Relaxed surfaces of Sc4Pt3Ga (R-3m)

Miller indices refer to the conventional cell with roughly a = 4.7 Å, c = 23.0 Å. A slab's termination, or an adsorbate's site, needn't be the most stable one. Unless it was free, the lattice is the bulk crystal's, which may come from another functional.

A (11-20) slab (5 Ga, 15 Pt and 20 Sc atoms), relaxed in r2SCAN:
40
Lattice="8.0752 0 0 2.6917 7.6535 0 0 0 24.2244" pbc="T T F"
Ga 5.383 3.827 7.275
Sc 8.112 2.793 7.367
Sc 2.655 4.861 7.367
Sc 5.41 0.876 7.454
Sc 5.357 6.778 7.454
Pt 0 0 7.702
Pt 2.702 1.98 7.747
Pt 8.065 5.673 7.747
Pt 6.772 2.108 9.684
Ga 1.346 3.827 9.66
Pt 3.995 5.545 9.684
Pt 4.038 0 9.815
Sc 1.337 0.923 9.815
Sc 4.072 2.808 9.79
Sc 6.695 4.845 9.79
Sc 9.43 6.731 9.815
Pt 0 0 12.112
Sc 5.431 0.922 12.112
Pt 2.809 1.979 12.112
Sc 8.106 2.835 12.112
Ga 5.383 3.827 12.112
Sc 2.661 4.819 12.112
Pt 7.958 5.675 12.112
Sc 5.336 6.731 12.112
Pt 4.038 0 14.409
Sc 1.337 0.923 14.41
Sc 4.072 2.808 14.435
Sc 6.695 4.845 14.435
Sc 9.43 6.731 14.41
Pt 6.772 2.108 14.54
Pt 3.995 5.545 14.54
Ga 1.346 3.827 14.565
Pt 0 0 16.522
Pt 2.702 1.98 16.478
Pt 8.065 5.673 16.478
Sc 5.41 0.876 16.771
Sc 5.357 6.778 16.771
Sc 8.112 2.793 16.857
Ga 5.383 3.827 16.949
Sc 2.655 4.861 16.857

A (11-20) slab with Ga3PtSc4 beyond the crystal's formula (7 Ga, 13 Pt and 20 Sc atoms), relaxed in r2SCAN:
40
Lattice="8.0752 0 0 2.6917 7.6535 0 0 0 24.2244" pbc="T T F"
Ga 2.748 2.029 7.23
Ga 5.264 3.81 7.235
Sc 5.436 0.876 7.423
Sc 8.029 2.885 7.399
Sc 2.599 4.973 7.37
Sc 5.362 6.759 7.454
Pt 8.106 0.093 7.74
Pt 8.028 5.718 7.761
Pt 3.967 0.16 9.738
Ga 9.384 3.864 9.717
Pt 3.973 5.585 9.732
Sc 1.331 0.952 9.841
Pt 6.714 2.129 9.766
Sc 4.04 2.863 9.765
Sc 6.654 4.876 9.796
Sc 9.394 6.769 9.816
Pt 0 0 12.112
Sc 5.385 0.914 12.111
Pt 2.785 2.086 12.105
Sc 8.087 2.808 12.12
Ga 5.383 3.827 12.112
Sc 2.68 4.846 12.105
Pt 7.982 5.568 12.12
Sc 5.382 6.74 12.113
Sc 1.373 0.884 14.409
Sc 4.113 2.777 14.428
Sc 9.436 6.702 14.383
Pt 6.794 2.068 14.492
Ga 1.383 3.789 14.507
Sc 6.727 4.79 14.46
Pt 4.053 5.524 14.459
Pt 6.8 7.493 14.486
Pt 2.739 1.936 16.463
Pt 2.661 7.56 16.485
Sc 5.405 0.895 16.771
Sc 2.738 4.769 16.825
Sc 5.331 6.778 16.802
Sc 8.167 2.68 16.854
Ga 5.503 3.844 16.989
Ga 8.019 5.624 16.994

A (11-20) slab with Pt8Sc8 beyond the crystal's formula (8 Ga, 32 Pt and 40 Sc atoms), relaxed in r2SCAN:
80
Lattice="8.113 0 0 2.7546 15.2356 0 0 0 24.2244" pbc="T T F"
Ga 2.717 3.809 7.231
Sc 2.647 0.87 7.347
Sc 2.787 6.748 7.347
Sc 8.051 2.784 7.434
Sc 5.496 4.833 7.434
Sc 8.108 8.613 7.394
Sc 8.193 14.24 7.394
Sc 5.429 10.485 7.477
Sc 2.76 12.368 7.477
Pt 5.347 1.855 7.723
Pt 8.2 5.763 7.723
Pt 5.45 7.651 7.699
Pt 8.151 11.427 7.7
Pt 10.852 15.202 7.699
Pt 2.705 9.503 7.764
Pt 5.484 13.35 7.764
Ga 4.049 0.003 9.648
Ga 1.385 7.614 9.648
Pt 1.563 1.929 9.652
Sc 4.116 2.908 9.743
Sc 1.318 4.71 9.743
Pt 3.871 5.689 9.652
Sc 6.793 0.954 9.796
Pt 6.773 3.809 9.765
Sc 6.754 6.664 9.796
Sc 4.127 8.582 9.824
Pt 6.892 9.477 9.811
Sc 9.517 10.517 9.816
Pt 4.094 11.427 9.809
Sc 6.785 12.336 9.816
Pt 9.409 13.377 9.811
Sc 4.062 14.272 9.824
Pt 0 0 12.112
Sc 2.695 0.91 12.09
Pt 5.329 1.986 12.076
Sc 8.103 2.811 12.081
Ga 2.717 3.809 12.051
Sc 5.443 4.807 12.081
Pt 8.218 5.632 12.076
Sc 2.739 6.707 12.09
Pt 5.434 7.618 12.112
Sc 8.129 8.528 12.135
Pt 2.65 9.604 12.148
Sc 5.424 10.429 12.143
Sc 2.764 12.424 12.143
Pt 5.539 13.25 12.148
Sc 8.172 14.325 12.135
Ga 8.151 11.427 12.173
Sc 6.806 0.964 14.4
Pt 1.459 1.859 14.414
Sc 4.083 2.9 14.408
Pt 6.773 3.809 14.416
Sc 1.351 4.718 14.408
Pt 3.975 5.759 14.414
Sc 6.741 6.654 14.4
Sc 4.114 8.572 14.428
Sc 4.074 14.282 14.428
Sc 9.55 10.525 14.481
Pt 4.094 11.427 14.46
Sc 6.752 12.328 14.481
Ga 9.482 7.621 14.577
Pt 6.997 9.547 14.572
Pt 9.305 13.307 14.572
Ga 6.819 15.232 14.577
Pt 0.016 0.033 16.525
Pt 5.384 1.885 16.461
Pt 2.717 3.809 16.524
Pt 8.163 5.733 16.461
Pt 5.418 7.584 16.525
Pt 2.667 9.472 16.501
Pt 5.521 13.381 16.501
Sc 8.108 2.867 16.747
Sc 5.439 4.75 16.747
Sc 2.675 0.995 16.83
Sc 2.759 6.622 16.83
Sc 5.372 10.402 16.79
Sc 2.817 12.451 16.79
Sc 8.081 8.488 16.877
Sc 8.221 14.366 16.877
Ga 8.151 11.427 16.993

A (11-20) slab with Pt6Sc8 beyond the crystal's formula (8 Ga, 30 Pt and 40 Sc atoms), relaxed in r2SCAN:
78
Lattice="8.113 0 0 2.7546 15.2356 0 0 0 24.2244" pbc="T T F"
Ga 2.717 3.809 7.256
Sc 2.628 0.901 7.372
Sc 2.806 6.717 7.372
Sc 8.125 8.462 7.437
Sc 8.177 14.391 7.437
Sc 8.057 2.787 7.455
Sc 5.49 4.83 7.455
Sc 5.309 10.429 7.512
Sc 2.88 12.425 7.512
Pt 5.46 7.636 7.713
Pt 2.698 9.481 7.738
Pt 5.49 13.372 7.738
Pt 10.842 15.218 7.713
Pt 5.329 1.897 7.764
Pt 8.218 5.721 7.764
Ga 4.022 0.01 9.683
Pt 1.547 1.922 9.703
Pt 3.886 5.696 9.703
Ga 1.412 7.608 9.683
Pt 6.91 9.513 9.719
Sc 9.489 10.54 9.7
Sc 6.812 12.314 9.7
Pt 9.391 13.341 9.719
Sc 6.782 0.977 9.827
Sc 4.1 2.919 9.814
Pt 6.773 3.809 9.79
Sc 1.334 4.698 9.814
Sc 6.764 6.641 9.827
Sc 4.111 8.568 9.841
Pt 4.094 11.427 9.822
Sc 4.078 14.286 9.841
Pt 2.593 9.647 12.041
Pt 5.596 13.206 12.041
Pt 0 0 12.112
Sc 2.693 0.918 12.124
Sc 8.105 2.808 12.112
Sc 5.442 4.81 12.112
Sc 2.74 6.7 12.124
Pt 5.434 7.618 12.112
Sc 8.127 8.536 12.101
Sc 5.425 10.425 12.112
Ga 8.151 11.427 12.07
Sc 2.763 12.428 12.112
Sc 8.174 14.318 12.101
Pt 5.272 2.03 12.183
Ga 2.717 3.809 12.154
Pt 8.275 5.588 12.183
Sc 6.79 0.95 14.384
Pt 6.773 3.809 14.403
Sc 6.757 6.668 14.384
Sc 4.103 8.595 14.397
Sc 9.534 10.537 14.41
Pt 4.094 11.427 14.435
Sc 6.768 12.316 14.41
Sc 4.085 14.258 14.397
Pt 1.476 1.895 14.506
Sc 4.056 2.922 14.524
Sc 1.378 4.696 14.524
Pt 3.957 5.723 14.506
Ga 9.455 7.628 14.542
Pt 6.981 9.539 14.522
Pt 9.32 13.314 14.522
Ga 6.846 15.225 14.542
Pt 0.026 0.018 16.512
Pt 5.377 1.863 16.487
Pt 8.169 5.754 16.487
Pt 5.408 7.6 16.512
Pt 2.65 9.515 16.46
Pt 5.539 13.338 16.46
Sc 7.988 2.811 16.713
Sc 5.559 4.807 16.713
Sc 2.691 0.844 16.788
Sc 2.743 6.773 16.788
Sc 5.377 10.405 16.769
Sc 2.811 12.448 16.769
Sc 8.061 8.518 16.853
Sc 8.24 14.335 16.853
Ga 8.151 11.427 16.968

A (11-20) slab with Sc4 beyond the crystal's formula (10 Ga, 30 Pt and 44 Sc atoms), relaxed in r2SCAN:
84
Lattice="9.3572 0 0 -0.0654 13.2098 0 0 0 26.5556" pbc="T T F"
Ga 9.215 6.618 7.357
Sc 6.824 8.295 7.444
Sc 2.297 8.25 7.462
Sc 6.805 5.09 7.595
Sc 2.203 11.483 7.606
Sc 2.318 5.01 7.675
Sc 6.927 11.464 7.664
Pt 4.561 6.569 7.754
Pt 4.504 9.917 7.8
Pt 9.299 9.86 7.78
Sc 4.259 1.598 9.436
Ga 6.897 2.856 9.392
Sc 0.204 1.554 9.627
Sc 9.229 4.831 9.786
Pt 7.071 6.638 9.79
Pt 2.123 6.684 9.803
Ga 2.249 9.841 9.825
Pt 6.907 9.829 9.821
Sc 4.616 11.501 9.848
Sc 9.215 11.539 9.838
Pt 6.867 13.184 9.804
Pt 2.24 3.474 9.903
Sc 4.622 4.916 9.858
Sc 4.6 8.179 9.882
Sc 9.243 8.245 9.871
Pt 2.248 12.897 9.941
Pt 4.789 2.919 11.753
Ga 4.679 0.171 11.877
Sc 7.171 1.641 12
Sc 2.267 1.675 12.044
Sc 6.868 4.899 12.012
Pt 4.606 9.871 12.149
Sc 6.965 11.557 12.099
Pt -0.022 13.176 12.076
Pt 9.314 3.544 12.192
Sc 2.374 4.974 12.171
Ga 9.257 6.497 12.152
Pt 4.615 6.646 12.178
Sc 6.933 8.242 12.205
Pt 9.254 9.843 12.178
Sc 2.246 11.482 12.241
Sc 2.267 8.189 12.253
Sc 4.702 1.719 14.302
Sc 4.658 11.635 14.314
Pt 2.363 0.036 14.406
Pt 7.072 0.065 14.377
Sc 0.035 1.665 14.35
Pt 2.354 3.261 14.378
Ga 7.069 3.41 14.403
Sc 4.595 4.934 14.384
Pt 7.012 6.364 14.364
Sc 0.1 5.009 14.543
Sc 4.702 8.233 14.512
Pt 6.925 9.941 14.48
Sc 9.295 11.56 14.456
Sc 9.155 8.267 14.555
Ga 2.29 9.737 14.679
Pt 2.18 6.988 14.803
Pt 4.656 10.22 16.614
Pt 0.061 0.078 16.735
Ga 4.719 0.066 16.73
Sc 2.369 1.729 16.674
Sc 7.083 1.662 16.685
Sc 2.346 4.991 16.698
Pt 4.729 6.434 16.653
Sc 2.288 11.616 16.707
Sc 7.045 11.578 16.718
Pt 4.846 3.224 16.753
Pt 9.255 3.27 16.766
Sc 7.097 5.077 16.769
Pt 0.037 9.933 16.752
Sc 6.764 8.354 16.929
Sc 2.709 8.31 17.119
Ga 0.072 7.051 17.163
Pt 7.027 0.047 18.775
Pt 2.408 3.339 18.801
Pt 2.399 13.2 18.755
Sc 4.651 4.898 18.881
Sc 4.7 11.634 18.949
Sc -0.023 11.653 18.892
Sc 0.164 4.817 18.961
Sc 0.145 1.613 19.111
Sc 4.672 1.657 19.094
Ga 7.111 3.289 19.198

A (11-20) slab with GaPtSc4 beyond the crystal's formula (10 Ga, 28 Pt and 40 Sc atoms), relaxed in r2SCAN:
78
Lattice="8.113 0 0 2.7546 15.2356 0 0 0 24.2244" pbc="T T F"
Ga 2.717 3.841 7.31
Ga 8.151 11.395 7.31
Sc 2.652 0.911 7.385
Sc 2.685 6.734 7.403
Sc 8.183 8.501 7.403
Sc 8.215 14.324 7.385
Sc 8.071 2.801 7.469
Sc 5.516 4.696 7.496
Sc 5.352 10.54 7.496
Sc 2.797 12.434 7.469
Pt 0 0 7.701
Pt 8.19 5.704 7.74
Pt 2.678 9.532 7.74
Pt 5.354 1.875 7.756
Pt 5.514 13.361 7.756
Pt 3.95 5.742 9.492
Pt 6.918 9.494 9.492
Ga 4.057 0 9.665
Pt 1.545 1.956 9.705
Sc 6.707 6.674 9.749
Ga 1.377 7.618 9.738
Sc 4.161 8.561 9.749
Pt 9.323 13.28 9.705
Sc 6.799 0.943 9.818
Sc 4.118 2.908 9.792
Pt 6.811 3.776 9.846
Sc 1.327 4.732 9.825
Sc 9.541 10.503 9.825
Pt 4.057 11.459 9.846
Sc 6.749 12.328 9.792
Sc 4.068 14.292 9.818
Pt 0 0 12.112
Sc 2.683 0.892 12.112
Pt 5.298 2.006 12.112
Sc 8.117 2.797 12.112
Ga 2.75 3.76 12.112
Sc 5.465 4.819 12.112
Pt 8.154 5.756 12.112
Sc 2.79 6.676 12.112
Pt 5.434 7.618 12.112
Sc 8.078 8.56 12.112
Pt 2.713 9.479 12.112
Sc 5.402 10.417 12.112
Ga 8.117 11.476 12.112
Sc 2.751 12.438 12.112
Pt 5.569 13.23 12.112
Sc 8.184 14.343 12.112
Sc 6.799 0.943 14.406
Sc 4.118 2.908 14.432
Pt 6.811 3.776 14.378
Sc 1.327 4.732 14.4
Sc 9.541 10.503 14.4
Pt 4.057 11.459 14.378
Sc 6.749 12.328 14.432
Sc 4.068 14.292 14.406
Pt 1.545 1.956 14.519
Sc 6.707 6.674 14.475
Ga 1.377 7.618 14.487
Sc 4.161 8.561 14.475
Pt 9.323 13.28 14.519
Ga 4.057 0 14.559
Pt 3.95 5.742 14.733
Pt 6.918 9.494 14.733
Pt 0 0 16.523
Pt 5.354 1.875 16.468
Pt 8.19 5.704 16.484
Pt 2.678 9.532 16.484
Pt 5.514 13.361 16.468
Sc 5.516 4.696 16.728
Sc 5.352 10.54 16.728
Sc 2.652 0.911 16.84
Sc 8.071 2.801 16.755
Sc 2.685 6.734 16.821
Sc 8.183 8.501 16.821
Sc 2.797 12.434 16.755
Sc 8.215 14.324 16.84
Ga 2.717 3.841 16.915
Ga 8.151 11.395 16.915

A (11-20) slab with Ga8Sc8 beyond the crystal's formula (16 Ga, 24 Pt and 40 Sc atoms), relaxed in r2SCAN:
80
Lattice="8.113 0 0 2.7546 15.2356 0 0 0 24.2244" pbc="T T F"
Sc 2.711 6.909 7.228
Ga 8.086 11.711 7.226
Ga 5.593 13.415 7.191
Ga 8.155 5.865 7.264
Sc 8.193 8.76 7.302
Sc 8.331 14.522 7.344
Sc 2.75 1.076 7.398
Ga 2.654 3.966 7.378
Sc 5.47 4.737 7.401
Ga 5.567 7.629 7.446
Sc 2.753 12.489 7.412
Sc 8.083 2.872 7.495
Sc 5.387 10.506 7.525
Pt 0.126 0.076 7.714
Pt 2.72 9.627 7.736
Pt 5.41 1.985 7.809
Pt 3.866 5.891 9.328
Pt 6.87 9.185 9.619
Ga 4.095 0.109 9.714
Ga 9.371 7.623 9.692
Pt 4.081 11.676 9.714
Sc 6.729 12.4 9.741
Pt 9.284 13.264 9.694
Sc 6.851 0.98 9.836
Pt 1.6 2.052 9.75
Sc 4.168 3.067 9.828
Sc 1.344 4.777 9.828
Sc 4.06 8.625 9.813
Sc 9.449 10.509 9.771
Sc 4.118 14.37 9.808
Sc 6.623 6.507 9.896
Pt 6.932 3.761 9.951
Sc 5.389 10.509 11.941
Sc 2.743 12.436 12.025
Pt 0 0 12.112
Sc 2.665 0.899 12.13
Pt 5.233 1.913 12.11
Ga 2.725 3.708 12.146
Pt 8.275 5.783 12.127
Sc 2.815 6.647 12.069
Pt 5.434 7.618 12.112
Pt 2.593 9.453 12.098
Ga 8.143 11.527 12.078
Pt 5.635 13.323 12.114
Sc 8.203 14.337 12.095
Sc 8.125 2.8 12.2
Sc 8.052 8.589 12.155
Sc 5.478 4.727 12.284
Sc 4.244 8.728 14.329
Pt 3.936 11.475 14.274
Sc 6.749 0.865 14.417
Sc 6.807 6.611 14.412
Sc 9.523 10.458 14.396
Sc 6.699 12.168 14.397
Sc 4.017 14.255 14.388
Pt 1.583 1.971 14.531
Sc 4.139 2.836 14.484
Pt 6.786 3.559 14.51
Sc 1.419 4.726 14.453
Ga 1.497 7.613 14.532
Pt 9.267 13.183 14.474
Ga 6.773 15.126 14.511
Pt 3.997 6.051 14.605
Pt 7.002 9.344 14.897
Pt 5.458 13.25 16.415
Pt 8.148 5.609 16.489
Pt 10.742 15.16 16.51
Sc 5.481 4.73 16.699
Sc 2.784 12.363 16.73
Sc 8.114 2.746 16.813
Ga 5.3 7.606 16.779
Sc 5.398 10.499 16.823
Ga 8.213 11.269 16.846
Sc 8.118 14.16 16.826
Sc 2.536 0.713 16.881
Sc 2.675 6.476 16.922
Ga 5.275 1.821 17.034
Ga 2.782 3.525 16.998
Sc 8.157 8.327 16.997
Ga 2.712 9.371 16.96

A (11-20) slab with Pt8Sc8 beyond the crystal's formula (3 Ga, 17 Pt and 20 Sc atoms), relaxed in r2SCAN:
40
Lattice="8.0752 0 0 2.6917 7.6535 0 0 0 24.2244" pbc="T T F"
Sc 8.048 2.845 7.373
Sc 2.719 4.808 7.373
Sc 5.378 0.943 7.457
Sc 5.389 6.71 7.457
Pt 0 0 7.695
Pt 2.647 1.957 7.736
Pt 5.383 3.827 7.659
Pt 8.12 5.696 7.736
Ga 1.346 3.827 9.632
Pt 4.038 0 9.756
Sc 1.346 0.917 9.808
Pt 6.815 2.002 9.778
Sc 4.068 2.838 9.772
Sc 6.699 4.815 9.772
Pt 3.952 5.652 9.778
Sc 9.421 6.737 9.808
Pt 0 0 12.112
Sc 5.412 0.927 12.112
Pt 2.781 1.945 12.112
Sc 8.117 2.858 12.112
Ga 5.383 3.827 12.112
Sc 2.65 4.796 12.112
Pt 7.986 5.709 12.112
Sc 5.355 6.727 12.112
Sc 1.346 0.917 14.416
Pt 6.815 2.002 14.447
Pt 3.952 5.652 14.447
Sc 9.421 6.737 14.416
Pt 4.038 0 14.468
Sc 4.068 2.838 14.452
Sc 6.699 4.815 14.452
Ga 1.346 3.827 14.592
Pt 0 0 16.53
Pt 2.647 1.957 16.488
Pt 8.12 5.696 16.488
Pt 5.383 3.827 16.565
Sc 5.378 0.943 16.767
Sc 5.389 6.71 16.767
Sc 8.048 2.845 16.852
Sc 2.719 4.808 16.852

A (11-20) slab with Pt4Sc8 beyond the crystal's formula (8 Ga, 28 Pt and 40 Sc atoms), relaxed in r2SCAN:
76
Lattice="9.3572 0 0 -0.0654 13.2098 0 0 0 24.2244" pbc="T T F"
Ga 9.321 6.556 7.136
Sc 7.531 1.605 7.329
Sc 2.338 8.242 7.416
Sc 1.835 1.68 7.454
Sc 2.364 5.048 7.546
Sc 6.916 5.088 7.472
Sc 6.935 8.272 7.453
Sc 2.273 11.506 7.452
Sc 7.01 11.448 7.559
Pt 9.282 3.564 7.692
Pt -0.036 12.998 7.704
Pt 4.639 6.646 7.751
Pt 0.018 9.9 7.785
Pt 4.594 9.89 7.773
Pt 6.928 0.215 9.586
Sc 4.583 1.618 9.583
Ga 6.953 3.228 9.59
Pt 2.387 3.244 9.667
Ga 2.302 9.898 9.734
Pt 2.317 13.094 9.726
Sc 4.639 4.936 9.78
Sc 0.01 5.008 9.823
Pt 7.084 6.575 9.802
Pt 2.189 6.788 9.798
Sc 9.264 8.249 9.799
Sc 4.691 11.591 9.768
Sc 0.007 1.652 9.872
Sc 4.667 8.25 9.888
Pt 6.96 9.843 9.85
Sc 9.255 11.531 9.916
Pt 4.654 3.079 12.017
Sc 2.373 4.954 12.036
Pt 0 0 12.112
Ga 4.679 0 12.112
Sc 2.316 1.643 12.076
Sc 7.02 1.642 12.063
Pt -0.017 3.496 12.094
Sc 6.937 4.931 12.061
Ga -0.033 6.605 12.112
Pt 4.646 6.605 12.112
Pt -0.048 9.714 12.13
Sc 6.975 11.567 12.148
Sc 2.354 8.279 12.163
Sc 6.919 8.256 12.188
Pt 4.638 10.131 12.207
Sc 2.272 11.568 12.161
Sc 0.036 1.679 14.309
Sc 4.625 4.959 14.336
Pt 2.332 3.367 14.374
Sc 0.027 4.961 14.425
Pt 7.102 6.422 14.427
Pt 2.208 6.635 14.422
Sc 9.282 8.202 14.402
Sc 4.652 8.274 14.445
Sc 9.285 11.558 14.353
Pt 6.975 0.116 14.498
Sc 4.601 1.618 14.456
Ga 6.989 3.311 14.49
Ga 2.339 9.982 14.634
Pt 6.905 9.966 14.557
Sc 4.709 11.592 14.642
Pt 2.364 12.994 14.638
Pt 9.274 3.31 16.439
Pt 9.328 0.212 16.521
Pt 4.698 3.32 16.451
Pt 4.653 6.564 16.474
Pt 0.01 9.645 16.532
Sc 2.282 1.761 16.666
Sc 6.928 8.162 16.678
Sc 7.019 1.704 16.772
Sc 2.357 4.938 16.771
Sc 6.954 4.968 16.809
Sc 2.376 8.122 16.753
Sc 7.457 11.529 16.77
Sc 1.761 11.605 16.896
Ga -0.029 6.654 17.088

A (11-20) slab with Pt6Sc8 beyond the crystal's formula (3 Ga, 15 Pt and 20 Sc atoms), relaxed in r2SCAN:
38
Lattice="8.0752 0 0 2.6917 7.6535 0 0 0 24.2244" pbc="T T F"
Sc 8.154 2.804 7.441
Sc 2.613 4.849 7.441
Sc 5.393 0.806 7.518
Sc 5.374 6.847 7.518
Pt 0 0 7.727
Pt 2.673 1.971 7.759
Pt 8.094 5.682 7.759
Pt 6.782 2.014 9.728
Sc 4.113 2.864 9.724
Ga 1.346 3.827 9.704
Sc 6.654 4.79 9.724
Pt 3.985 5.64 9.728
Pt 4.038 0 9.817
Sc 1.361 0.944 9.858
Sc 9.406 6.71 9.858
Pt 0 0 12.112
Sc 5.418 0.932 12.112
Pt 2.885 2.021 12.112
Sc 8.095 2.86 12.112
Ga 5.383 3.827 12.112
Sc 2.672 4.793 12.112
Pt 7.882 5.632 12.112
Sc 5.349 6.722 12.112
Pt 4.038 0 14.408
Sc 1.361 0.944 14.366
Sc 9.406 6.71 14.366
Pt 6.782 2.014 14.496
Sc 4.113 2.864 14.501
Ga 1.346 3.827 14.52
Sc 6.654 4.79 14.501
Pt 3.985 5.64 14.496
Pt 0 0 16.498
Pt 2.673 1.971 16.466
Pt 8.094 5.682 16.466
Sc 5.393 0.806 16.706
Sc 5.374 6.847 16.706
Sc 8.154 2.804 16.783
Sc 2.613 4.849 16.783

A (11-20) slab with Pt12Sc16 beyond the crystal's formula (6 Ga, 30 Pt and 40 Sc atoms), relaxed in r2SCAN:
76
Lattice="9.3572 0 0 -0.0654 13.2098 0 0 0 24.2244" pbc="T T F"
Ga 9.314 6.555 7.162
Sc 7.129 1.717 7.442
Sc 2.425 4.951 7.45
Sc 6.896 4.983 7.386
Sc 2.18 1.766 7.513
Sc 2.351 8.219 7.502
Sc 6.913 8.211 7.512
Sc 2.19 11.485 7.596
Sc 7.064 11.496 7.588
Pt 4.554 9.919 7.74
Pt 9.273 13.201 7.739
Pt 4.715 3.286 7.756
Pt 9.282 3.394 7.755
Pt 4.652 6.624 7.76
Pt 0.047 9.843 7.754
Pt 6.95 0.083 9.749
Sc 4.639 1.595 9.714
Ga 6.987 3.338 9.707
Pt 2.368 0.001 9.778
Sc -0.004 1.654 9.846
Pt 2.335 3.303 9.821
Sc 0.033 4.971 9.795
Pt 7.137 6.491 9.771
Pt 2.244 6.595 9.804
Sc 0.001 8.265 9.79
Sc 4.603 8.292 9.841
Pt 6.96 9.873 9.773
Sc -0.038 11.529 9.843
Sc 4.606 11.557 9.759
Sc 4.64 4.975 9.858
Pt 0 0 12.112
Ga 4.679 0 12.112
Sc 2.289 1.653 12.145
Pt 4.665 3.145 12.09
Pt -0.017 3.444 12.109
Ga -0.033 6.605 12.112
Pt 4.646 6.605 12.112
Sc 6.928 8.239 12.062
Sc 2.333 8.281 12.07
Pt -0.048 9.766 12.115
Pt 4.627 10.065 12.134
Sc 2.258 11.525 12.07
Sc 7.003 11.557 12.079
Sc 7.034 1.685 12.154
Sc 6.959 4.929 12.154
Sc 2.364 4.971 12.162
Pt 6.99 -0.001 14.446
Sc 9.33 1.681 14.382
Sc 4.689 4.918 14.383
Sc 9.291 4.945 14.434
Pt 7.047 6.615 14.421
Sc 4.652 8.235 14.367
Sc 9.259 8.239 14.429
Pt 6.957 9.907 14.403
Sc 9.296 11.555 14.379
Sc 4.686 1.653 14.465
Pt 2.332 3.337 14.451
Pt 2.155 6.718 14.454
Ga 2.305 9.872 14.517
Sc 4.652 11.615 14.51
Pt 2.342 13.127 14.475
Pt 0.019 0.009 16.486
Pt 4.738 3.291 16.485
Pt 9.245 3.367 16.47
Pt 4.64 6.586 16.464
Pt 0.01 9.816 16.469
Pt 4.576 9.923 16.468
Sc 2.228 1.713 16.636
Sc 7.102 1.725 16.629
Sc 2.379 4.999 16.712
Sc 6.941 4.991 16.722
Sc 7.112 11.444 16.711
Sc 2.396 8.227 16.838
Sc 6.866 8.259 16.775
Sc 2.163 11.493 16.782
Ga -0.023 6.655 17.063

A (11-20) slab with Ga6Pt2Sc8 beyond the crystal's formula (9 Ga, 11 Pt and 20 Sc atoms), relaxed in r2SCAN:
40
Lattice="8.0752 0 0 2.6917 7.6535 0 0 0 24.2244" pbc="T T F"
Ga 2.58 2.008 7.196
Sc 7.977 3.047 7.337
Ga 5.187 3.872 7.329
Sc 2.498 4.893 7.294
Ga 8.061 0.183 7.404
Sc 5.297 0.952 7.447
Sc 5.388 6.762 7.441
Pt 8.013 5.817 7.782
Pt 3.861 5.593 9.451
Pt 6.817 2.058 9.558
Sc 4.023 2.857 9.77
Ga 9.356 3.842 9.755
Sc 6.626 4.875 9.792
Sc 9.374 6.772 9.846
Pt 3.976 0.151 9.868
Sc 1.338 0.915 9.859
Pt 0 0 12.112
Sc 5.367 0.926 12.116
Pt 2.703 2.136 12.099
Sc 8.046 2.776 12.141
Ga 5.383 3.827 12.112
Sc 2.721 4.877 12.084
Pt 8.064 5.518 12.126
Sc 5.4 6.728 12.108
Sc 1.393 0.882 14.378
Sc 4.14 2.778 14.433
Sc 9.429 6.738 14.365
Pt 6.791 7.503 14.357
Ga 1.411 3.812 14.469
Sc 6.744 4.796 14.454
Pt 3.95 5.595 14.666
Pt 6.906 2.06 14.773
Pt 2.754 1.837 16.442
Sc 5.379 0.892 16.783
Sc 5.47 6.702 16.777
Ga 2.706 7.47 16.82
Sc 8.269 2.76 16.931
Ga 5.58 3.781 16.895
Sc 2.79 4.606 16.888
Ga 8.187 5.646 17.028
